Relaxed surfaces of Ba3Nb5O15 (P4/mbm)

Miller indices refer to the conventional cell with roughly a = 12.8 Å, c = 4.0 Å. A slab's termination, or an adsorbate's site, needn't be the most stable one. Unless it was free, the lattice is the bulk crystal's, which may come from another functional.

A (111) slab (18 Ba, 30 Nb and 90 O atoms), relaxed in r2SCAN with the first 56 atoms held:
138
Lattice="13.2561 0 0 1.199 13.2017 0 0 0 27.2425" pbc="T T F"
O 2.543 4.847 11.541
O 12.285 8.695 11.541
O 6.878 0.229 11.58
O 10.858 3.863 11.801
Ba 6.865 8.236 11.801
O 4.83 10.464 11.801
Ba 2.795 12.692 11.801
O 1.582 7.498 12.022
O 5.918 2.879 12.06
O 10.63 12.234 12.06
Nb 3.299 6.529 12.296
Nb 14.028 9.296 12.296
O 1.115 2.601 12.578
O 5.057 5.483 12.56
O 9.918 7.476 12.578
O 13.145 11.142 12.56
Nb 6.8 4.565 12.858
Nb 12.388 12.96 12.858
O 10.174 1.428 13.026
O 8.371 3.402 13.026
Ba 12.893 5.722 13.03
O 4.57 0.704 13.145
O 4.315 8.014 13.077
O 2.343 10.174 13.077
O 8.342 11.089 13.145
O 12.907 0.416 13.621
Ba 3.631 3.316 13.621
Nb 10.259 3.316 13.621
O 7.61 6.215 13.621
Nb 4.23 9.917 13.621
Ba 10.858 9.917 13.621
O 2.691 5.927 14.097
O 13.374 8.745 14.097
Ba 7.624 0.91 14.213
O 12.146 3.23 14.217
O 10.344 5.203 14.217
O 6.117 9.66 14.166
O 4.145 11.82 14.166
Nb 0.461 2.067 14.385
Nb 9.328 6.873 14.385
O 2.204 1.149 14.682
O 6.146 4.031 14.665
O 8.571 8.692 14.682
O 11.798 12.357 14.665
Nb 3.962 0.103 14.947
Nb 7.689 10.537 14.947
O 1.344 3.752 15.182
O 11.086 7.6 15.182
O 6.878 12.335 15.221
O 9.659 2.768 15.442
Ba 5.666 7.141 15.442
O 3.631 9.369 15.442
Ba 1.596 11.597 15.442
O 4.719 1.784 15.701
O 13.639 6.403 15.663
O 9.431 11.139 15.701
O 4.656 6.389 7.659
O 14.011 10.66 7.659
O 7.117 5.521 8.164
O 2.627 8.453 8.158
O 13.37 13.189 8.164
O 12.198 5.087 8.285
O 6.087 11.613 8.262
Ba 3.406 0.863 8.383
Ba 8.396 9.915 8.383
Nb 4.331 7.738 8.722
Nb 2.069 10.214 8.722
O 2.511 3.608 9.01
O 11.048 8.775 9.01
O 5.656 9.018 9.176
O 3.464 11.418 9.176
O 11.242 2.493 9.294
O 9.528 4.369 9.294
Ba 0.664 6.66 9.278
Nb 12.48 1.12 9.461
O 5.549 1.803 9.511
Nb 8.273 5.727 9.461
O 9.525 11.964 9.511
Ba 4.951 4.381 9.578
Ba 12.038 11.135 9.578
O 1.078 1.403 9.786
Nb 11.501 4.451 9.82
O 8.722 7.547 9.786
Nb 5.517 11.092 9.924
O 3.919 6.917 10.339
O 1.215 9.878 10.339
O 13.328 4.202 10.524
O 11.419 6.292 10.524
Ba 8.866 2.044 10.613
O 7.271 10.699 10.568
O 5.284 12.874 10.568
Nb 1.803 3.243 10.686
Nb 10.62 8.103 10.686
O 11.88 0.153 10.948
O 7.255 5.217 10.948
O 3.401 2.183 11.121
O 9.709 9.791 11.121
Nb 5.19 1.251 11.301
Nb 8.943 11.657 11.301
Nb 2.03 5.358 16.056
Nb 12.747 8.138 16.056
O 13.246 1.449 16.318
O 3.769 4.321 16.317
O 8.669 6.46 16.318
O 11.872 9.963 16.317
Nb 5.4 3.387 16.682
Nb 11.089 11.673 16.682
O 3.052 6.959 16.779
O 1.178 9.011 16.779
O 9.066 0.41 16.915
O 7.257 2.391 16.915
O 7.228 9.958 16.906
O 4.543 12.898 16.906
Ba 11.933 4.845 16.993
Nb 9.147 2.3 17.112
Nb 3.016 8.808 17.104
O 6.235 5.126 17.385
O 12.897 12.347 17.385
O 1.25 4.738 17.622
O 12.06 7.417 17.622
Ba 7.676 13.064 17.733
Nb 12.233 0.91 17.798
Nb 8.041 5.5 17.798
O 10.917 2.224 18.049
Ba 2.31 2.355 17.961
O 9.231 4.07 18.049
O 4.861 8.557 18.03
Ba 9.781 8.689 17.961
O 2.933 10.668 18.03
O 4.921 2.574 18.224
O 10.236 11.269 18.224
Nb 6.358 9.628 18.524
Nb 4.135 12.062 18.524
O 0.122 1.108 19.103
O 8.342 6.622 19.103
O 5.887 11.43 19.058
O 2.536 0.162 19.614
O 7.619 9.112 19.614

A (201) slab (24 Ba, 40 Nb and 120 O atoms), relaxed in r2SCAN with the first 70 atoms held:
184
Lattice="12.6424 0 0 0 14.9467 0 0 0 29.3833" pbc="T T F"
O 0.868 5.947 12.263
O 5.454 13.42 12.263
O 6.41 5.77 12.375
O 12.553 13.243 12.375
O 8.959 1.867 12.48
O 10.004 9.34 12.48
O 3.544 5.095 12.801
Nb 11.666 5.164 12.757
O 2.777 12.568 12.801
Nb 7.297 12.637 12.757
O 0 1.033 13.006
Ba 6.321 1.033 13.006
Ba 0 8.507 13.006
O 6.321 8.507 13.006
O 9.866 4.445 13.21
O 9.098 11.919 13.21
Nb 5.345 4.376 13.254
Nb 0.976 11.849 13.254
O 3.683 0.2 13.531
O 2.638 7.673 13.531
O 0.089 3.771 13.636
O 6.232 11.244 13.636
O 7.189 3.593 13.748
O 11.775 11.067 13.748
Ba 8.455 6.702 14.144
Ba 10.509 14.175 14.144
O 4.552 2.831 14.229
Nb 9.016 2.922 14.171
O 1.769 10.304 14.229
Nb 9.948 10.396 14.171
O 11.657 6.276 14.413
O 7.307 13.749 14.413
O 1.979 2.172 14.644
O 4.342 9.646 14.644
O 10.663 2.021 14.739
Nb 0 2.097 14.692
O 8.3 9.495 14.739
Nb 6.321 9.57 14.692
O 5.336 5.391 14.97
O 0.985 12.865 14.97
Nb 3.626 1.271 15.212
O 8.091 1.363 15.154
Ba 2.134 4.965 15.239
Nb 2.695 8.745 15.212
O 10.873 8.836 15.154
Ba 4.187 12.438 15.239
O 5.454 0.6 15.636
O 0.868 8.074 15.636
O 12.553 0.423 15.747
O 6.41 7.896 15.747
O 8.959 3.994 15.852
O 10.004 11.467 15.852
Nb 11.666 7.291 16.129
Nb 7.297 14.764 16.129
O 3.544 7.221 16.173
O 2.777 14.695 16.173
O 0 3.16 16.378
Ba 6.321 3.16 16.378
Ba 0 10.633 16.378
O 6.321 10.633 16.378
Nb 5.345 6.503 16.626
O 9.866 6.572 16.582
Nb 0.976 13.976 16.626
O 9.098 14.045 16.582
O 3.683 2.327 16.903
O 2.638 9.8 16.903
O 0.089 5.897 17.008
O 6.232 13.371 17.008
O 7.189 5.72 17.12
O 11.775 13.193 17.12
O 7.366 5.556 6.793
O 1.621 4.49 7.529
O 4.379 5.557 7.653
Nb 6.269 5.259 8.091
O 11.711 3.67 8.191
O 8.185 11.631 8.294
O 5.051 0.925 8.368
O 1.195 8.435 8.419
Ba 6.817 13.915 8.455
Nb 3.009 4.526 8.58
O 5.589 11.307 8.587
Ba 2.282 0.39 8.689
O 6.358 3.525 8.83
Ba 3.732 8.048 8.751
Ba 12.391 6.275 8.855
O 12.533 11.016 8.878
Nb 3.89 11.818 9.048
O 3.403 2.847 9.333
O 9.087 14.449 9.295
O 9.984 6.919 9.368
O 2.764 10.395 9.396
Nb 7.404 10.57 9.534
O 6.574 6.353 9.558
O 12.635 14.098 9.613
Nb 11.505 2.859 9.727
Nb 0.749 9.705 9.717
Nb 5.403 1.995 9.806
O 9.716 2.247 9.842
O 8.987 9.604 9.896
Ba 10.589 12.25 9.926
O 3.781 13.454 9.895
O 2.481 5.643 9.959
O 6.178 9.028 10.091
O 0.335 1.756 10.182
O 7.089 1.251 10.282
O 11.83 8.743 10.386
Nb 9.951 8.09 10.743
Nb 9.022 0.593 10.778
O 11.596 4.293 10.91
O 7.326 11.746 10.948
O 4.419 0.865 11.039
Ba 8.225 4.34 10.954
O 1.996 8.199 10.971
O 4.433 7.292 11.239
Nb 6.364 7.508 11.348
Nb 0.052 14.819 11.292
O 1.996 14.915 11.31
O 10.703 14.916 11.42
O 8.289 7.299 11.493
O 5.422 3.307 11.559
O 1.028 10.721 11.622
Nb 2.608 6.643 11.876
O 10.874 6.697 11.932
Nb 3.705 14.089 11.92
O 8.092 14.211 11.891
Ba 2.376 2.611 12.011
Ba 3.809 9.997 12.054
Ba 10.131 1.67 17.329
Ba 8.697 9.056 17.372
O 4.553 4.97 17.452
Nb 8.929 5.024 17.507
O 1.771 12.403 17.493
Nb 10.026 12.525 17.463
O 7.35 0.946 17.762
O 11.743 8.36 17.824
O 1.968 4.368 17.89
Nb 0.043 4.158 18.035
O 4.382 11.697 17.963
O 10.754 4.375 18.144
O 8.317 11.699 18.073
Nb 6.374 11.795 18.091
O 10.741 10.802 18.344
O 8.318 3.468 18.413
Ba 1.904 7.327 18.429
O 1.004 14.868 18.435
O 5.274 7.374 18.473
Nb 3.63 3.577 18.641
Nb 2.7 11.073 18.605
O 5.508 2.924 18.997
O 0.768 10.416 19.101
O 6.656 9.911 19.201
O 12.499 2.639 19.293
O 8.802 6.024 19.424
O 2.666 2.063 19.488
O 3.395 9.42 19.541
O 10.102 13.159 19.488
Ba 4.267 14.364 19.457
Nb 11.725 9.671 19.577
Nb 7.07 1.962 19.666
Nb 5.183 8.808 19.657
Nb 1.082 1.096 19.85
O 0.253 5.313 19.826
O 6.313 12.515 19.77
O 9.085 1.272 19.987
O 3.663 4.748 20.015
O 9.724 8.82 20.051
O 2.766 12.165 20.088
Nb 10.212 14.796 20.336
O 6.212 0.651 20.506
Ba 6.07 5.392 20.528
Ba 10.053 3.619 20.632
O 0.037 8.142 20.553
Ba 8.604 11.277 20.694
O 11.91 0.36 20.797
Nb 9.33 7.141 20.803
Ba 0.496 12.698 20.928
O 7.516 3.232 20.964
O 11.372 10.742 21.016
O 1.863 0.036 21.09
O 5.39 7.997 21.193
Nb 12.59 6.407 21.292
O 10.7 6.11 21.73
O 7.942 7.177 21.855
O 1.045 6.111 22.591

A (211) slab (24 Ba, 40 Nb and 120 O atoms), relaxed in r2SCAN with the first 89 atoms held:
184
Lattice="13.2561 0 0 -2.3979 14.7531 0 0 0 30.455" pbc="T T F"
O 9.918 1.506 12.248
O 4.315 2.237 12.186
O 0.118 3.484 12.33
O 7.172 11.893 12.308
O -0.084 11.022 12.6
Nb 3.299 0.661 12.76
O 8.571 3.882 12.763
O 3.631 4.899 12.772
O 11.946 5.917 12.781
Nb 3.962 9.138 12.783
Ba 2.432 12.276 12.772
Nb 9.06 12.276 12.772
O 4.947 13.529 12.944
O 7.143 6.315 13.213
O 10.947 12.659 13.236
O 10.599 8.292 13.295
O 2.946 7.561 13.358
O 0.145 13.725 13.498
O 5.057 0.153 13.712
O 5.679 8.689 13.685
O 1.144 5.649 13.845
O 8.975 10.566 13.769
Ba 12.893 0.662 13.851
O 7.61 1.432 13.883
Nb 9.328 2.439 13.909
O 11.086 3.518 13.907
Nb -0.427 4.481 13.969
Nb -0.738 12.002 14.209
O 2.691 1.59 14.416
Ba 5.666 3.402 14.422
Nb 3.031 5.879 14.401
Ba 9.659 5.879 14.401
Ba 0.397 8.357 14.38
O 3.371 10.168 14.385
O 8.46 13.256 14.401
Nb 4.402 14.51 14.592
Nb 6.49 7.278 14.832
O 8.232 8.241 14.894
Nb 9.991 9.32 14.892
O -1.548 10.327 14.919
O 10.344 1.192 15.033
O 4.919 6.11 14.957
Ba 6.425 11.096 14.951
O 0.383 3.069 15.116
O 1.005 11.605 15.089
O 3.52 12.787 15.304
O 3.116 4.197 15.444
O 8.719 3.466 15.507
O 12.175 5.444 15.589
O 5.973 13.852 15.566
O -1.283 12.982 15.858
Nb 2.1 2.62 16.018
O 7.372 5.841 16.021
O 2.432 6.859 16.03
O 10.747 7.877 16.039
Nb 2.763 11.098 16.041
Ba 1.233 14.236 16.03
Nb 7.861 14.236 16.03
O 6.146 0.736 16.202
O 5.944 8.274 16.471
O 9.748 14.619 16.494
O 1.747 9.521 16.616
O 9.4 10.252 16.553
O 1.344 0.931 16.756
O 4.48 10.649 16.943
O 3.858 2.113 16.971
O 7.776 12.526 17.027
Ba 11.694 2.622 17.109
O 6.412 3.391 17.141
O -0.055 7.609 17.103
Nb 8.129 4.398 17.167
O 9.887 5.477 17.165
Nb 11.63 6.44 17.227
Nb -1.937 13.961 17.468
Ba -0.802 10.317 17.638
O 2.173 12.128 17.644
O 9.659 0.462 17.659
O 1.492 3.55 17.674
Ba 4.467 5.361 17.68
Nb 1.832 7.839 17.659
Ba 8.46 7.839 17.659
Nb 5.601 1.716 17.85
Nb 5.291 9.237 18.09
O 3.72 8.069 18.215
O 7.033 10.2 18.153
Nb 8.792 11.279 18.151
O 10.509 12.287 18.177
Ba 5.226 13.056 18.209
O 9.145 3.152 18.291
O 2.238 12.684 8.006
O 4.994 8.053 8.264
Ba 3.643 10.418 8.716
O 5.822 0.314 9.026
O 10.551 1.284 9.538
O 1.536 8.913 9.546
Nb 2.477 13.643 9.493
O 4.971 3.041 9.638
O -0.157 2.466 9.692
O -1.042 10.539 9.722
Nb 5.244 7.164 9.773
Nb 10.445 10.127 9.828
O 6.002 11.179 9.844
O 4.09 5.724 9.999
O 8.322 4.082 10.102
O 12.045 6.2 10.172
O 7.012 6.738 10.323
O 10.081 8.4 10.296
O 1.268 11.676 10.328
O 2.338 3.835 10.445
O 3.801 12.645 10.429
Ba 10.894 3.829 10.456
O 6.284 14.058 10.516
Ba 6.959 1.747 10.713
Nb 0.717 9.963 10.79
Nb 10.241 0.229 10.901
Ba -1.015 13.052 10.875
Nb 1.045 2.629 10.959
Nb 4.328 3.929 11.016
Ba 1.614 6.483 10.966
O 4.61 8.385 11.034
O 1.309 14.374 11.036
O 9.665 11.269 11.059
Nb 5.596 12.259 11.209
Nb 7.825 5.205 11.438
Nb 11.345 7.207 11.51
O 9.488 6.206 11.622
O -0.341 8.361 11.635
O 9.313 13.974 11.615
O 6.095 4.273 11.747
O 1.492 0.959 11.807
Ba 7.901 8.743 11.969
O 2.234 9.637 11.982
O 4.716 10.831 12.237
O -0.79 5.109 18.397
O -0.19 13.558 18.4
O 4.7 0.012 18.505
O 7.107 0.936 18.794
O 7.539 5.409 18.786
O 1.866 6.175 18.866
O 10.985 7.513 18.851
O 13.207 0.238 19.136
Nb 0.884 4.492 19.158
O 6.054 7.855 19.183
O 1.271 8.869 19.333
O 9.72 10.016 19.262
Nb 1.507 13.22 19.333
Nb 8.927 1.535 19.403
Ba 2.358 1.41 19.455
O 4.907 2.618 19.585
O -0.117 2.981 19.847
O 4.656 10.154 19.924
O 8.128 12.194 19.907
O 0.497 11.541 20.113
O 10.68 1.774 20.253
O 3.34 12.733 20.333
O 2.486 3.961 20.449
O 5.077 5.433 20.43
O 8.543 7.588 20.376
Ba 9.932 4.648 20.509
O 6.238 14.426 20.519
Nb 12.571 1.176 20.646
Nb 6.953 6.429 20.641
Nb 10.377 8.232 20.706
O 8.086 2.388 20.75
Ba 3.698 7.612 20.806
Nb 0.697 9.829 20.777
O 1.187 14.247 20.813
Nb 4.317 3.775 20.935
O -1.036 9.328 21
Ba 10.794 11.802 20.981
Nb 3.753 11.126 21.236
Nb 7.726 13.47 21.219
Ba 6.108 0.712 21.361
Ba 7.258 9.853 21.523
O 9.423 14.238 21.488
O 10.919 6.811 21.629
O 7.771 5.243 21.678
O 0.651 1.299 21.777
O 6.046 7.562 21.822
O 2.34 9.886 21.847
O 9.775 9.597 21.875
O 4.732 2.832 22.379
O 4.923 11.306 22.51
O 7.46 12.424 22.604

A (311) slab (24 Ba, 40 Nb and 120 O atoms), relaxed in r2SCAN with the first 76 atoms held:
184
Lattice="13.2561 0 0 -3.5969 17.0274 0 0 0 29.0748" pbc="T T F"
O 2.173 14.395 12.29
Nb 2.1 4.752 12.514
O -0.055 9.855 12.624
Ba -0.802 12.616 12.632
O 5.918 0.113 12.691
O 8.371 1.209 12.744
Ba 5.226 15.414 12.667
O -0.194 15.94 12.706
O -2.747 14.652 12.783
Nb -1.626 8.733 12.97
Nb 8.792 13.659 12.95
Ba 3.631 1.674 13.126
Nb 10.259 1.674 13.126
O 6.146 2.937 13.055
O 9.887 7.775 13.093
Nb 1.832 10.188 13.126
Ba 8.46 10.188 13.126
O 1.115 0.411 13.197
O 7.033 12.6 13.158
Nb 8.129 6.717 13.302
Nb 5.291 11.643 13.282
O 12.146 2.139 13.508
O 3.858 4.436 13.546
O 6.412 5.723 13.469
O 1.344 3.235 13.561
Ba 11.694 4.962 13.584
Ba 4.467 7.76 13.62
O 3.72 10.52 13.628
Nb 1.564 15.624 13.738
O 1.492 5.981 13.962
O 10.174 0.187 14.432
O -0.816 7.567 14.366
O 10.976 9.988 14.375
O 9.548 12.462 14.351
O 8.201 14.892 14.402
O 9.659 2.948 14.537
Nb 5.601 4.215 14.485
O 1.917 8.736 14.472
O 1.233 11.461 14.537
Nb 0.461 1.68 14.59
O 9.145 5.708 14.643
O 0.548 14.186 14.603
O 7.52 8.031 14.673
O 6.173 10.461 14.723
O 4.745 12.935 14.7
O 3.281 15.356 14.709
O 0.974 16.941 15.113
Nb 0.901 7.299 15.337
O -1.254 12.402 15.447
Ba 7.624 0.933 15.49
O 2.204 1.459 15.529
O 4.719 2.66 15.514
Ba -2.001 15.163 15.454
O 12.907 0.172 15.606
O 7.172 3.756 15.567
Nb 10.431 11.28 15.793
Nb 7.593 16.206 15.773
Ba 2.432 4.221 15.949
Nb 9.06 4.221 15.949
O 4.947 5.484 15.878
O 8.688 10.322 15.916
Nb 0.633 12.735 15.949
Ba 7.261 12.735 15.949
O -0.084 2.958 16.02
O 5.834 15.147 15.981
Nb 6.93 9.264 16.125
Nb 4.092 14.19 16.105
O 10.947 4.686 16.331
O 5.213 8.27 16.292
O 0.145 5.782 16.384
O 2.66 6.983 16.369
Ba 10.495 7.509 16.407
Ba 3.268 10.307 16.443
O 2.521 13.067 16.451
Nb 3.962 1.143 16.561
O 0.293 8.528 16.785
O 4.097 16.083 7.535
O 3.284 2.008 8.313
O 7.791 15.773 8.687
O 9.408 12.407 8.753
O 10.827 9.837 8.976
O 4.464 4.639 9.117
O 11.992 5.936 9.066
O 7.232 8.061 9.123
O 5.79 10.68 9.06
O 9.274 4.982 9.229
Ba 7.069 12.926 9.208
Nb 4.012 15.734 9.229
Ba 0.455 16.69 9.156
O 1.375 7.413 9.391
O 2.843 14.128 9.503
Nb 3.783 3.06 9.67
Ba -0.064 9.966 9.824
Ba 9.701 7.758 9.878
Nb 10.17 11.318 9.96
Ba 6.424 5.881 10.075
Nb 6.567 9.483 10.138
O 5.603 15.304 10.082
O 6.919 0.146 10.201
Nb -0.049 6.345 10.235
O 4.798 8.099 10.213
O -1.349 11.962 10.274
O -1.021 15.005 10.344
Nb 3.03 7.698 10.423
O 8.262 10.304 10.365
Nb 7.851 16.099 10.411
O 7.637 2.99 10.601
O 5.029 2.018 10.664
Nb 9.19 4.017 10.716
O 9.647 16.508 10.7
O 2.416 0.664 10.807
O 2.469 3.48 11
Ba 0.133 2.065 11.092
Nb 2.784 13.129 11.13
O -0.949 7.49 11.385
O 10.681 0.507 11.487
O 0.322 4.928 11.464
O 1.705 11.654 11.496
O 7.723 14.541 11.486
O 10.649 3.209 11.645
O 3.044 6.23 11.551
O 2.457 8.956 11.63
O 10.771 9.767 11.637
Nb -1.788 16.065 11.593
Nb 6.716 1.61 11.734
O 9.442 12.38 11.679
O 4.49 12.821 11.787
O 8.805 5.382 11.907
O 7.398 7.781 11.891
O 5.864 10.322 11.955
O 8.423 15.118 17.087
O 9.816 12.489 17.165
O -0.062 14.08 17.214
O 10.51 0.452 17.259
Nb -0.684 4.306 17.322
O -2.109 10.029 17.279
O 5.809 1.151 17.404
O 6.423 10.54 17.441
O 4.961 13.159 17.43
O 8.715 2.79 17.454
O 8.597 5.529 17.526
Nb 4.193 6.871 17.468
O 0.712 11.269 17.517
O 8.109 8.288 17.569
O 3.446 15.573 17.566
O 0.074 16.772 17.842
Nb -0.378 9.793 17.929
O 3.474 2.525 17.982
Ba 5.91 3.786 17.988
O 3.677 5.28 18.32
Nb 10.111 1.905 18.375
O 11.708 2.898 18.51
O 0.966 4.19 18.522
Ba 13.16 0.29 18.643
O 11.815 5.949 18.577
O -2.362 15.081 18.555
Nb 2.214 16.581 18.579
Nb 7.973 6.813 18.679
O 3.475 7.982 18.71
O 7.408 12.927 18.673
O 6.195 6.456 18.8
O 3.868 11.004 18.823
Nb 9.083 13.885 18.871
Nb -0.535 14.637 18.904
Nb 5.541 11.791 19.122
Ba 8.764 10.59 19.2
Ba 5.845 15.365 19.249
Nb 2.294 3.116 19.408
O -0.812 8.688 19.484
O 1.206 15.257 19.616
Ba 2.346 12.775 19.653
O -0.415 13.11 19.77
O 8.414 15.333 19.804
O 6.779 0.207 19.864
O 9.728 1.09 19.883
O 9.467 7.21 19.934
O 1.511 1.638 20.022
Nb 11.467 7.067 19.974
O 9.822 12.741 20.023
Ba 1.987 6.423 20.076
O 6.495 10.719 20.221
O 4.834 13.182 20.165
O 2.853 4.13 20.781
O -0.866 6.452 21.319

A (301) slab (24 Ba, 40 Nb and 120 O atoms), relaxed in r2SCAN with the first 73 atoms held:
184
Lattice="12.6424 0 0 0 17.4032 0 0 0 28.601" pbc="T T F"
O 4.552 2.888 12.013
O 9.098 14.346 12.149
O 5.336 5.544 12.244
Nb 0.976 14.287 12.205
O 0.868 8.304 12.377
O 1.979 2.322 12.548
O 6.41 8.152 12.521
Nb 0 2.257 12.609
Ba 2.134 5.177 12.591
Ba 0 10.959 12.609
O 6.321 10.959 12.609
Ba 10.509 16.741 12.627
O 10.663 2.193 12.67
O 6.232 13.767 12.697
O 11.775 13.614 12.841
Nb 11.666 7.632 13.013
O 7.307 16.374 12.974
O 3.544 7.572 13.069
O 8.091 1.627 13.205
Nb 3.626 1.548 13.28
O 2.638 10.243 13.286
O 8.959 4.343 13.38
Nb 9.948 13.038 13.386
O 1.769 12.959 13.461
O 9.866 7.014 13.597
Nb 5.345 6.955 13.653
O 0.985 15.615 13.692
O 5.454 0.972 13.825
O 12.553 0.82 13.969
O 4.342 12.394 13.996
Ba 4.187 15.249 14.039
O 0 3.627 14.057
Ba 6.321 3.627 14.057
O 0.089 6.435 14.145
Ba 8.455 9.409 14.075
Nb 6.321 12.329 14.057
O 8.3 12.264 14.118
O 7.189 6.283 14.289
O 11.657 9.043 14.422
O 2.777 0.24 14.517
Nb 7.297 0.3 14.461
O 3.683 2.911 14.734
Nb 2.695 11.62 14.728
O 10.873 11.699 14.653
Nb 9.016 5.706 14.834
O 10.004 14.415 14.828
O 4.552 5.627 14.909
O 9.098 17.086 15.045
O 5.336 8.283 15.14
Nb 0.976 17.026 15.101
O 0.868 11.044 15.273
O 1.979 5.062 15.444
O 6.41 10.891 15.417
Ba 10.509 2.077 15.523
Nb 0 4.997 15.505
Ba 2.134 7.917 15.487
Ba 0 13.699 15.505
O 6.321 13.699 15.505
O 10.663 4.932 15.566
O 6.232 16.506 15.593
O 11.775 16.354 15.737
O 7.307 1.711 15.87
Nb 11.666 10.371 15.909
O 3.544 10.312 15.965
O 8.091 4.367 16.101
Nb 3.626 4.288 16.176
O 2.638 12.983 16.182
O 8.959 7.083 16.276
Nb 9.948 15.778 16.282
O 1.769 15.699 16.357
Nb 5.345 9.695 16.549
O 9.866 9.754 16.493
O 0.985 0.952 16.588
O 4.296 7.144 7.851
O 8.071 0.527 7.977
O 0.143 12.507 8.029
O 1.437 9.868 8.055
O 2.174 5.026 8.154
Ba 4.028 9.831 8.194
O 12.538 15.524 8.428
O 11.81 5.455 8.743
Nb 5.997 6.683 8.66
O 2.957 12.014 8.904
O 11.059 0.241 8.956
Nb 1.183 11.446 9.023
Nb 3.192 6.094 9.133
Ba 12.521 8.08 9.059
Nb 9.165 0.232 9.282
O 9.995 8.699 9.316
O 9.151 11.651 9.29
O 2 17.225 9.337
Nb 7.388 12.26 9.395
O 5.07 2.894 9.451
Ba 2.362 2.61 9.636
O 6.843 5.318 9.609
O 6.422 8.196 9.619
Ba 11.177 13.521 9.584
Nb 0.057 16.827 9.595
O 6.034 11.02 9.676
O 4.976 16.148 9.822
O 11.821 10.724 9.928
O 6.991 13.989 9.944
O 2.352 7.424 10.241
Nb 11.526 4.847 10.371
Nb 10.064 10.138 10.397
Nb 3.332 16.328 10.432
O 8.46 16.251 10.405
O 8.919 1.589 10.532
O 3.41 4.766 10.505
Nb 5.388 4.27 10.619
O 9.772 4.266 10.681
O 1.851 10.243 10.734
O 0.931 12.964 10.803
Ba 6.23 0.975 10.898
O 4.38 9.451 11.046
O 12.641 1.02 11.112
O 0.256 3.763 11.096
O 12.523 15.659 11.085
Ba 8.463 6.707 11.249
O 8.256 9.539 11.217
Nb 6.344 9.622 11.244
Ba 3.841 12.228 11.306
O 7.158 3.48 11.429
O 11.629 6.422 11.372
O 2.845 14.842 11.505
O 3.678 0.172 11.747
Nb 7.434 14.917 11.652
Nb 2.619 8.897 11.806
O 10.834 8.988 11.874
Nb 8.922 2.98 12.011
O 10.05 11.732 11.963
O 5.407 3.702 16.711
O 4.355 15.057 16.838
O 12.57 6.488 16.868
O 12.592 3.74 16.997
Ba 8.695 12.243 17.013
O 8.29 15.116 16.99
Nb 6.285 15.168 17.009
O 7.002 8.927 17.144
Ba 6.221 6.295 17.238
O 0.298 9.212 17.2
O 11.693 11.718 17.239
O 2.691 3.03 17.351
O 10.848 14.529 17.408
O 3.497 5.734 17.501
O 4.24 8.297 17.503
Nb 7.054 2.945 17.573
Nb 2.641 14.478 17.727
O 10.045 17.172 17.783
Nb 1.056 2.267 17.895
Ba 4.2 0.469 18.035
O 9.108 2.529 17.994
Nb 8.855 8.601 17.956
Ba 9.651 5.189 18.235
Nb 12.494 7.715 18.208
O 5.328 10.81 18.201
O 0.883 13.849 18.19
O 6.619 13.514 18.391
O 6.273 16.164 18.516
O 6.277 1.735 18.623
Ba 1.733 11.156 18.588
O 7.313 4.38 18.684
O 10.732 7.81 18.743
O 11.829 1.785 18.844
Nb 10.048 1.215 18.946
O 2.731 15.84 18.93
O 8.088 7.297 18.999
Nb 3.399 7.475 19.022
O 8.488 10.029 18.974
O 3.564 13.104 18.959
Ba 0.238 16.453 19.008
Nb 5.315 12.431 19.146
Nb 11.501 13.197 19.092
O 9.692 12.86 19.24
O 1.786 1.37 19.267
O 1.304 7.233 19.253
Ba 8.756 15.252 19.731
O 3.24 9.117 19.772
O 4.824 6.894 19.92
O 12.441 11.921 19.966
O 11.437 14.753 20.11
Ba 6.267 9.159 20.227
O 9.504 0.485 20.47
O 5.754 11.826 20.751
